Relaxed structures: F-43m CdTe(110) on P213 OsSi(110)

1 cell of CdTe(110) on 1 of OsSi(110), with [1-10] along [001]; the film is strained by +2.8% and +2.8% in the plane and −2.4% along its normal. The learned potential PET-MAD placed the film on the substrate, for up to three pairs of terminations. DFT then relaxed up to 6 Å on each side of the interface, with the rest of the substrate held and the rest of the film rigid, and the same atoms of each slab alone.

The interface (10 Cd, 28 Os, 28 Si and 10 Te atoms), relaxed in r2SCAN+rVV10:
76
Lattice="4.7442 0 0 0 6.7093 0 0 0 57.6" pbc="T T F"
Si 2.862 3.384 6.51
Si 1.909 0.673 7.138
Os 0.561 2.669 7.072
Os 4.227 0.17 7.846
Os 1.896 5.117 7.886
Si 4.352 4.556 8.47
Os 2.951 2.534 8.749
Si 0.427 1.802 9.288
Si 2.807 6.692 9.753
Si 1.981 3.993 10.367
Os 0.571 5.882 10.35
Os 1.798 1.683 11.208
Os 4.165 3.368 11.196
Si 4.335 1.099 12.018
Os 2.966 5.872 12.018
Si 0.409 5.032 12.596
Si 2.781 3.355 13.117
Si 1.963 0.578 13.696
Os 0.594 2.515 13.696
Os 4.15 0 14.536
Os 1.778 5.032 14.533
Os 2.966 2.517 15.373
Si 4.335 4.454 15.373
Si 0.409 1.677 15.951
Si 2.781 0 16.472
Si 1.963 3.933 17.05
Os 0.594 5.869 17.05
Os 1.778 1.677 17.888
Os 4.15 3.355 17.89
Si 4.335 1.099 18.727
Os 2.966 5.872 18.727
Si 0.409 5.032 19.306
Si 2.781 3.355 19.827
Si 1.963 0.578 20.405
Os 0.594 2.515 20.405
Os 4.15 0 21.245
Os 1.778 5.032 21.242
Os 2.966 2.517 22.082
Si 4.335 4.454 22.082
Si 0.409 1.677 22.66
Si 2.781 0 23.181
Si 1.963 3.933 23.759
Os 0.594 5.869 23.759
Os 1.788 1.671 24.581
Os 4.16 3.355 24.605
Si 4.352 1.055 25.411
Os 2.939 5.863 25.434
Si 0.417 5.056 26.037
Si 2.8 3.238 26.526
Os 0.596 2.464 27.077
Si 1.985 0.483 27.229
Os 1.87 4.885 27.949
Os 4.247 6.631 27.921
Si 4.375 4.381 28.636
Os 2.985 2.427 28.835
Si 0.516 1.597 29.312
Cd 2.96 0.06 30.375
Te 1.898 4.103 30.686
Te 3.281 1.012 33.033
Cd 0.88 2.584 33.008
Te 0.89 4.342 35.224
Cd 3.262 5.958 35.224
Te 3.262 0.988 37.476
Cd 0.89 2.603 37.477
Te 0.89 4.342 39.728
Cd 3.262 5.958 39.729
Te 3.262 0.988 41.981
Cd 0.89 2.603 41.981
Te 0.89 4.342 44.233
Cd 3.262 5.958 44.234
Te 3.262 0.988 46.486
Cd 0.89 2.603 46.486
Te 0.892 4.377 48.718
Cd 3.266 5.994 48.805
Cd 0.893 2.119 50.368
Te 3.265 0.854 51.137

The strained slab of F-43m CdTe(110) alone (10 Cd and 10 Te atoms), relaxed in r2SCAN+rVV10:
20
Lattice="4.7442 0 0 0 6.7093 0 0 0 33.6" pbc="T T F"
Te 0.854 4.082 6.52
Cd 3.225 5.342 7.288
Cd 0.853 2.505 8.849
Te 3.223 0.89 8.937
Te 0.85 4.209 11.167
Cd 3.221 5.825 11.167
Te 3.222 0.855 13.419
Cd 0.849 2.47 13.42
Te 0.85 4.209 15.672
Cd 3.221 5.825 15.672
Te 3.222 0.855 17.924
Cd 0.849 2.47 17.924
Te 0.85 4.209 20.176
Cd 3.221 5.825 20.177
Te 3.222 0.855 22.429
Cd 0.849 2.47 22.429
Te 0.852 4.245 24.661
Cd 3.225 5.861 24.748
Cd 0.853 1.986 26.311
Te 3.224 0.721 27.08
